Relaxed structures: Pnnm FeP2(001) on P3221 SiO2(10-10)

1 cell of FeP2(001) on 1 of SiO2(10-10), with [100] along [1-210]; the film is strained by −0.9% and −4.2% in the plane and +1.5% along its normal. The learned potential PET-MAD placed the film on the substrate, for up to three pairs of terminations. DFT then relaxed up to 6 Å on each side of the interface, with the rest of the substrate held and the rest of the film rigid, and the same atoms of each slab alone.

The interface (17 Fe, 30 O, 34 P and 15 Si atoms), relaxed in r2SCAN+rVV10:
96
Lattice="4.874 0 0 0 5.3827 0 0 0 57.6" pbc="T T F"
O 4.473 4.505 6.52
Si 4.843 3.753 7.771
O 4.135 2.419 8.313
O 1.075 4.196 8.867
O 2.128 1.178 9.457
Si 3.595 1.794 9.703
Si 1.16 5.38 9.979
O 4.555 0.599 10.209
O 3.562 2.972 10.805
O 1.696 4.76 11.362
Si 2.619 3.579 11.965
O 1.676 2.396 12.53
O 3.544 4.193 13.13
O 4.529 1.19 13.698
Si 1.132 1.794 13.924
Si 3.569 0 14.224
O 2.092 0.604 14.45
O 1.107 2.984 15.019
O 4.112 4.779 15.617
Si 0.173 3.588 16.185
O 4.112 2.398 16.753
O 1.107 4.193 17.351
O 2.092 1.19 17.919
Si 3.569 1.794 18.145
Si 1.132 0 18.445
O 4.529 0.604 18.671
O 3.544 2.984 19.24
O 1.675 4.779 19.838
Si 2.61 3.588 20.406
O 1.675 2.398 20.974
O 3.544 4.193 21.572
O 4.529 1.19 22.14
Si 1.132 1.794 22.366
Si 3.566 5.382 22.667
O 2.09 0.604 22.894
O 1.118 2.993 23.455
O 4.089 4.753 24.055
Si 0.158 3.572 24.617
O 4.133 2.32 25.141
O 1.044 4.184 25.811
O 2.519 0.79 26.559
Si 3.751 1.808 26.624
Si 1.336 5.176 27.06
O 0.099 0.927 27.296
O 3.571 3.136 27.544
P 1.148 4.467 29.137
P 4.151 3.088 29.158
Fe 0.213 1.115 29.293
P 3.53 0.402 30.602
P 1.794 1.809 30.61
Fe 2.672 3.793 30.616
Fe 0.225 1.111 31.994
P 4.258 3.107 31.991
P 1.074 4.498 31.991
P 3.506 0.41 33.36
P 1.817 1.812 33.361
Fe 2.663 3.802 33.355
Fe 0.223 1.112 34.722
P 4.255 3.104 34.719
P 1.072 4.5 34.72
P 3.506 0.41 36.097
P 1.817 1.806 36.098
Fe 2.664 3.799 36.095
Fe 0.223 1.112 37.473
P 4.255 3.104 37.47
P 1.072 4.5 37.471
P 3.506 0.41 38.847
P 1.817 1.806 38.849
Fe 2.664 3.799 38.846
Fe 0.223 1.112 40.223
P 4.255 3.104 40.221
P 1.072 4.5 40.221
P 3.506 0.41 41.598
P 1.817 1.806 41.599
Fe 2.664 3.799 41.596
Fe 0.223 1.112 42.974
P 4.255 3.104 42.971
P 1.072 4.5 42.972
P 3.506 0.41 44.349
P 1.817 1.806 44.35
Fe 2.664 3.799 44.347
Fe 0.223 1.112 45.725
P 4.255 3.104 45.722
P 1.072 4.5 45.723
P 3.509 0.412 47.092
P 1.816 1.809 47.092
Fe 2.664 3.801 47.078
Fe 0.226 1.112 48.423
P 4.254 3.097 48.455
P 1.075 4.507 48.454
Fe 2.667 3.804 49.827
P 3.513 0.414 49.865
P 1.817 1.813 49.866
Fe 0.228 1.116 51.085
P 4.281 3.07 51.126
P 1.046 4.542 51.116

The strained slab of Pnnm FeP2(001) alone (17 Fe and 34 P atoms), relaxed in r2SCAN+rVV10:
51
Lattice="4.874 0 0 0 5.3827 0 0 0 35.84" pbc="T T F"
Fe 0.206 1.081 7.006
P 4.261 3.042 6.976
P 1.025 4.502 6.976
P 3.503 0.379 8.288
P 1.782 1.783 8.288
Fe 2.643 3.772 8.302
Fe 0.205 1.081 9.697
P 4.233 3.073 9.683
P 1.053 4.472 9.684
Fe 2.643 3.772 11.05
P 3.487 0.38 11.056
P 1.797 1.782 11.056
Fe 0.204 1.082 12.42
P 4.236 3.074 12.417
P 1.053 4.47 12.418
P 3.487 0.38 13.795
P 1.798 1.776 13.796
Fe 2.645 3.769 13.793
Fe 0.204 1.082 15.171
P 4.236 3.074 15.168
P 1.053 4.47 15.169
P 3.487 0.38 16.546
P 1.798 1.776 16.547
Fe 2.645 3.769 16.544
Fe 0.204 1.082 17.921
P 4.236 3.074 17.919
P 1.053 4.47 17.919
P 3.487 0.38 19.296
P 1.798 1.776 19.297
Fe 2.645 3.769 19.294
Fe 0.204 1.082 20.672
P 4.236 3.074 20.669
P 1.053 4.47 20.67
P 3.487 0.38 22.047
P 1.798 1.776 22.048
Fe 2.645 3.769 22.045
Fe 0.204 1.082 23.423
P 4.236 3.074 23.42
P 1.053 4.47 23.421
P 3.49 0.382 24.79
P 1.797 1.779 24.79
Fe 2.645 3.771 24.776
Fe 0.207 1.082 26.121
P 4.234 3.067 26.153
P 1.055 4.477 26.151
Fe 2.648 3.774 27.525
P 3.494 0.384 27.563
P 1.798 1.783 27.564
Fe 0.209 1.086 28.783
P 4.262 3.04 28.824
P 1.027 4.512 28.814

The interface (17 Fe, 30 O, 34 P and 15 Si atoms), relaxed in r2SCAN+rVV10:
96
Lattice="4.874 0 0 0 5.3827 0 0 0 57.6" pbc="T T F"
O 0.984 3.945 6.976
O 2.753 0.761 7.215
Si 1.468 5.165 7.766
Si 3.839 1.584 7.984
O 0.406 1.032 8.072
O 3.558 2.802 8.928
O 1.97 4.863 9.33
Si 2.636 3.586 10.025
O 1.626 2.469 10.6
O 3.572 4.16 11.212
O 4.532 1.18 11.735
Si 1.129 1.802 11.98
Si 3.569 0 12.28
O 2.092 0.604 12.506
O 1.107 2.984 13.075
O 4.112 4.779 13.673
Si 0.173 3.588 14.241
O 4.112 2.398 14.809
O 1.107 4.193 15.407
O 2.092 1.19 15.976
Si 3.569 1.794 16.201
Si 1.132 0 16.501
O 4.529 0.604 16.727
O 3.544 2.984 17.296
O 1.675 4.779 17.894
Si 2.61 3.588 18.462
O 1.675 2.398 19.03
O 3.544 4.193 19.628
O 4.529 1.19 20.197
Si 1.132 1.794 20.422
Si 3.569 0 20.722
O 2.092 0.604 20.948
O 1.107 2.984 21.517
O 4.106 4.77 22.115
Si 0.12 3.537 22.666
O 4.031 2.321 23.126
O 0.966 4.07 23.931
O 2.003 1.077 24.215
Si 3.446 1.732 24.507
Si 1.038 5.364 24.903
O 4.441 0.61 25.126
O 3.289 2.943 25.56
O 1.659 4.898 26.328
Si 2.408 3.514 26.791
O 1.187 2.461 27.13
P 3.598 3.797 28.632
P 0.55 2.387 28.67
Fe 4.506 0.428 28.838
P 2.918 1.139 30.133
P 1.199 5.106 30.139
Fe 2.043 3.121 30.183
Fe 4.496 0.445 31.525
P 0.46 2.441 31.528
P 3.643 3.831 31.519
P 2.905 1.148 32.894
Fe 2.058 3.138 32.898
P 1.211 5.129 32.896
Fe 4.493 0.446 34.259
P 0.468 2.441 34.257
P 3.651 3.837 34.256
P 2.902 1.148 35.634
Fe 2.06 3.142 35.632
P 1.213 5.135 35.635
Fe 4.493 0.446 37.01
P 0.468 2.441 37.007
P 3.651 3.837 37.007
P 2.902 1.148 38.384
Fe 2.06 3.142 38.382
P 1.213 5.135 38.385
Fe 4.493 0.446 39.76
P 0.468 2.441 39.758
P 3.651 3.837 39.758
P 2.902 1.148 41.135
Fe 2.06 3.142 41.133
P 1.213 5.135 41.136
Fe 4.493 0.446 42.511
P 0.468 2.441 42.509
P 3.651 3.837 42.508
P 2.902 1.148 43.886
Fe 2.06 3.142 43.884
P 1.213 5.135 43.887
Fe 4.493 0.446 45.261
P 0.468 2.441 45.259
P 3.651 3.837 45.259
P 2.905 1.146 46.628
Fe 2.06 3.139 46.615
P 1.212 5.132 46.628
Fe 4.496 0.446 47.96
P 0.47 2.433 47.99
P 3.649 3.843 47.991
P 2.909 1.143 49.402
Fe 2.063 3.137 49.363
P 1.213 5.128 49.403
Fe 4.498 0.441 50.622
P 0.442 2.398 50.653
P 3.677 3.871 50.662
